Relaxed structures: P63/mmc TaS2(0001) on Fm-3m Co2FeAl(111)

4 cells of TaS2(0001) on 3 of Co2FeAl(111), with [2-1-10] along [1-21]; the film is strained by +4.0% and +4.0% in the plane and +0.1% along its normal. The learned potential PET-MAD placed the film on the substrate, for up to three pairs of terminations. DFT then relaxed up to 6 Å on each side of the interface, with the rest of the substrate held and the rest of the film rigid, and the same atoms of each slab alone.

The interface (12 Al, 24 Co, 12 Fe, 16 S and 8 Ta atoms), relaxed in r2SCAN+rVV10:
72
Lattice="0 6.9121 0 -5.986 -3.456 0 0 0 36" pbc="T T F"
Co -3.991 0 6.546
Co 0 0 6.546
Co -1.995 3.456 6.546
Al -3.991 -2.304 7.361
Al -1.995 1.152 7.361
Al 0 4.608 7.361
Co -1.995 -1.152 8.175
Co -3.991 2.304 8.175
Co 0 2.304 8.175
Fe -3.991 0 8.99
Fe 0 0 8.99
Fe -1.995 3.456 8.99
Co -3.991 -2.304 9.805
Co -1.995 1.152 9.805
Co 0 4.608 9.805
Al -1.995 -1.152 10.619
Al -3.991 2.304 10.619
Al 0 2.304 10.619
Co -3.991 0 11.434
Co 0 0 11.434
Co -1.995 3.456 11.434
Fe -3.991 -2.304 12.248
Fe -1.995 1.152 12.248
Fe 0 4.608 12.248
Co -1.995 -1.152 13.063
Co -3.991 2.304 13.063
Co 0 2.304 13.063
Al -3.99 -0.002 13.877
Al 0 0 13.876
Al -1.993 3.456 13.876
Co -5.981 1.151 14.71
Co -1.996 1.157 14.711
Co -3.994 4.604 14.71
Fe -5.985 -1.152 15.508
Fe -3.99 2.304 15.521
Fe -1.995 5.759 15.47
Co -3.987 0.002 16.341
Co -5.983 3.451 16.34
Co -1.998 3.456 16.34
Al -5.948 1.161 17.171
Al -2.022 1.179 17.171
Al -4.001 4.571 17.171
Co -1.995 5.759 17.833
Co 0 2.304 17.939
Co -3.991 2.304 18.142
Fe -3.924 -0.11 18.683
Fe -0.133 -0.001 18.68
Fe -1.93 3.567 18.68
S -3.997 2.3 20.466
S -4.005 -1.153 20.691
S -0.997 0.575 20.69
S -1.002 4.019 20.692
Ta -3.017 0.587 22.148
Ta -5.97 2.31 22.149
Ta -3.002 4.002 22.148
Ta -0.008 2.299 22.221
S -3.998 2.297 23.609
S -3.972 -1.157 23.654
S -1.017 0.546 23.656
S -1.018 4.047 23.655
S -5.001 0.559 26.587
S -2.008 2.287 26.587
S -5.001 4.015 26.587
S -2.008 5.743 26.587
Ta -3.006 0.556 28.088
Ta -0.013 2.284 28.088
Ta -3.006 4.012 28.088
Ta -0.013 5.74 28.088
S -5.002 0.557 29.607
S -2.009 2.285 29.607
S -5.002 4.013 29.607
S -2.009 5.741 29.607

The strained slab of P63/mmc TaS2(0001) alone (16 S and 8 Ta atoms), relaxed in r2SCAN+rVV10:
24
Lattice="0 6.9121 0 -5.986 -3.456 0 0 0 22.4" pbc="T T F"
S -4.002 -1.163 6.678
S -1.01 0.565 6.677
S -4.002 2.293 6.677
S -1.009 4.021 6.678
Ta -3.004 0.568 8.197
Ta -0.011 2.294 8.197
Ta -3.005 4.022 8.197
Ta -0.01 5.752 8.197
S -4.002 -1.163 9.708
S -1.01 0.565 9.709
S -4.002 2.293 9.709
S -1.01 4.021 9.708
S -4.996 -2.879 12.704
S -2.003 -1.151 12.704
S -4.996 0.577 12.704
S -2.003 2.305 12.704
Ta -3.001 0.574 14.206
Ta -0.008 2.302 14.206
Ta -3.001 4.03 14.206
Ta -0.008 5.758 14.206
S -4.998 -2.882 15.725
S -2.005 -1.154 15.725
S -4.998 0.574 15.725
S -2.005 2.302 15.725

The interface (12 Al, 24 Co, 12 Fe, 16 S and 8 Ta atoms), relaxed in r2SCAN+rVV10:
72
Lattice="0 6.9121 0 -5.986 -3.456 0 0 0 36" pbc="T T F"
Al -3.991 -2.304 6.558
Al -1.995 1.152 6.558
Al 0 4.608 6.558
Co -1.995 -1.152 7.372
Co -3.991 2.304 7.372
Co 0 2.304 7.372
Fe -3.991 0 8.187
Fe 0 0 8.187
Fe -1.995 3.456 8.187
Co -3.991 -2.304 9.001
Co -1.995 1.152 9.001
Co 0 4.608 9.001
Al -1.995 -1.152 9.816
Al -3.991 2.304 9.816
Al 0 2.304 9.816
Co -3.991 0 10.631
Co 0 0 10.631
Co -1.995 3.456 10.631
Fe -3.991 -2.304 11.445
Fe -1.995 1.152 11.445
Fe 0 4.608 11.445
Co -1.995 -1.152 12.26
Co -3.991 2.304 12.26
Co 0 2.304 12.26
Al -3.991 0 13.074
Al 0 0 13.074
Al -1.995 3.456 13.074
Co -3.991 -2.304 13.892
Co -1.995 1.152 13.892
Co 0 4.609 13.892
Fe -3.991 2.306 14.713
Fe 0 2.302 14.713
Fe -1.993 5.761 14.713
Co -5.985 -3.456 15.529
Co -3.99 0 15.512
Co -1.995 3.457 15.514
Al -3.987 -2.299 16.333
Al -5.982 1.146 16.331
Al -2.002 1.154 16.331
Co -5.983 -1.165 17.199
Co -1.984 -1.142 17.199
Co -4.003 2.308 17.2
Fe -3.99 0 17.899
Fe 0 0.001 17.937
Fe -1.994 3.457 17.892
Co -3.95 -2.251 18.749
Co -5.96 1.093 18.744
Co -2.06 1.16 18.746
S -3.987 -0.009 20.308
S -0.972 1.722 20.536
S -3.994 3.429 20.534
S -1.008 5.191 20.536
Ta -3.02 -1.733 21.991
Ta -5.963 0.017 21.99
Ta -2.976 1.691 21.989
Ta -5.983 3.446 22.061
S -3.986 -0.008 23.451
S -0.991 1.748 23.503
S -3.963 3.432 23.503
S -1.018 5.163 23.506
S -4.987 -1.744 26.446
S -1.994 -0.016 26.446
S -4.987 1.712 26.446
S -1.994 3.44 26.446
Ta -5.985 -0.019 27.947
Ta -2.992 1.709 27.947
Ta -5.985 3.437 27.947
Ta -2.992 5.165 27.947
S -4.989 -1.746 29.467
S -1.996 -0.018 29.467
S -4.989 1.71 29.467
S -1.996 3.438 29.467

The interface (12 Al, 24 Co, 12 Fe, 16 S and 8 Ta atoms), relaxed in r2SCAN+rVV10:
72
Lattice="0 6.9121 0 -5.986 -3.456 0 0 0 38.4" pbc="T T F"
Co -3.991 -2.304 7.487
Co -1.995 1.152 7.487
Co 0 4.608 7.487
Fe -1.995 -1.152 8.302
Fe -3.991 2.304 8.302
Fe 0 2.304 8.302
Co -3.991 0 9.117
Co 0 0 9.117
Co -1.995 3.456 9.117
Al -3.991 -2.304 9.931
Al -1.995 1.152 9.931
Al 0 4.608 9.931
Co -1.995 -1.152 10.746
Co -3.991 2.304 10.746
Co 0 2.304 10.746
Fe -3.991 0 11.56
Fe 0 0 11.56
Fe -1.995 3.456 11.56
Co -3.991 -2.304 12.375
Co -1.995 1.152 12.375
Co 0 4.608 12.375
Al -1.995 -1.152 13.19
Al -3.991 2.304 13.19
Al 0 2.304 13.19
Co -3.991 0 14.004
Co 0 0 14.004
Co -1.995 3.456 14.004
Fe -3.992 -2.304 14.829
Fe -5.984 1.149 14.828
Fe -1.993 1.153 14.828
Co -5.983 -1.153 15.633
Co -3.988 2.304 15.64
Co -1.994 5.759 15.636
Al -3.986 0.001 16.439
Al -5.985 3.453 16.437
Al -1.994 3.457 16.439
Co -4.004 -2.299 17.261
Co -5.981 1.136 17.259
Co -1.981 1.162 17.26
Fe -5.983 -1.152 18.149
Fe -3.987 2.303 18.12
Fe -1.993 5.759 18.098
Co -3.925 0.013 18.868
Co -2.036 3.5 18.868
Co -0.014 6.852 18.864
Al -4.136 -2.254 19.634
Al -5.953 1.003 19.63
Al -1.875 1.252 19.632
S -3.034 0.498 21.524
S -2.901 4.021 21.523
S -0.033 5.827 21.528
S -5.979 -1.161 21.613
Ta -5.023 0.584 23.105
Ta -1.98 2.257 23.102
Ta -4.945 4.055 23.103
Ta -1.99 5.751 23.096
S -5.982 -1.163 24.607
S -3.013 0.552 24.559
S -5.981 2.323 24.561
S -2.963 4.008 24.562
S -3.995 -1.172 27.475
S -1.002 0.556 27.475
S -3.995 2.284 27.475
S -1.002 4.012 27.475
Ta -4.993 0.553 28.976
Ta -2 2.281 28.976
Ta -4.993 4.009 28.976
Ta -2 5.737 28.976
S -3.997 -1.175 30.496
S -1.004 0.553 30.496
S -3.997 2.281 30.496
S -1.004 4.01 30.496
